Computed properties of La2AuSi3 (P-6m2)

La2AuSi3 was built from La2AgSi3 (P-6m2; itself a constructed crystal) by replacing Ag by Au.

How was it computed?
The geometry is from r2SCAN (our DFT code, 500 eV cutoff) under symmetry constraints. Values from PBEsol (our DFT code) follow a separate relaxation.

Computing times, on virtual CPUs of a shared AMD EPYC server
Method | k-points | One run
r2SCAN (our DFT code) | 10×10×5 | 46 s on 1 CPU
PBEsol (our DFT code) | 10×10×5 | 24 s on 1 CPU
MS1 (VASP) | 10×10×5 | not given
HSE06 (our DFT code) | 8×8×4 | 70 s on 4 CPUs
One run is the wall time to compute the 6-atom cell from scratch, at fixed geometry with those k-points, plus any analysis of its bands, orbitals and charges, which differs between methods.

The plasma energy is the unscreened one, from the bands' slopes on the Fermi surface, which was sampled on a fine grid of its own, and not on the k-mesh. It is not the plasmon's energy, which is shifted by transitions between bands. Among metals that have been measured, Drude fits to optical data mostly come within 10% of such values for simple and noble metals. They are up to about 40% lower for transition metals and their compounds, and lower still for strongly correlated ones. The mean over directions is a root mean square, and can be far from the value in any one direction: here the values in the basal plane and along c differ by a factor of up to 2.5. Spin-orbit coupling can matter with Au: in tests on metals with 5d elements, it lowered the plasma energy by 5% typically and 17% at most. The resistivity is only the part that phonons cause in a perfect, ordered crystal, by the Boltzmann equation with harmonic phonons and no thermal expansion. In tests, half of 74 compounds measured 1.1 to 2 times r2SCAN's value, or 1.2 to 2.1 times PBEsol's, in part from their defects. A quarter measured more, carbides often several times as much, and a few about a third less than was computed. Spin-orbit coupling is left out, and can matter with Au: in tests with Ta, W, Re, Ir and Pt, leaving it out put the resistivity 4 to 36% low. The mean over directions is the inverse of the mean conductivity, and is near a polycrystal's value.

Where are the atoms?
{"space_group": "P-6m2 (No. 187)", "abc_angstrom": [4.229, 4.229, 8.774], "angles": [90, 90, 120], "sites": [["Si", "1d", 0.3333, 0.6667, 0.5], ["Si", "1e", 0.6667, 0.3333, 0], ["Si", "1f", 0.6667, 0.3333, 0.5], ["Au", "1c", 0.3333, 0.6667, 0], ["La", "2g", 0, 0, 0.2544]]}

What is known of its stability?
At 0 K, r2SCAN finds no imaginary vibration in a supercell of 192 atoms.

What does the calculation predict?
Property | r2SCAN | PBEsol
Formation energy (eV/atom) | −0.838 | −0.820
Volume per atom (Å³) | 22.65 | 21.88
Resistivity from phonons at 300 K (mean over directions), in μΩ cm | 49.0 | 49.0
Drude plasma energy (mean over directions), in eV | 3.92 | 3.79

It has no band gap in r2SCAN, and the states at the Fermi level are mainly La d and Si p. It has none in HSE06 either. MS2 in the program GPAW has no result, as it didn't converge within the allowed steps.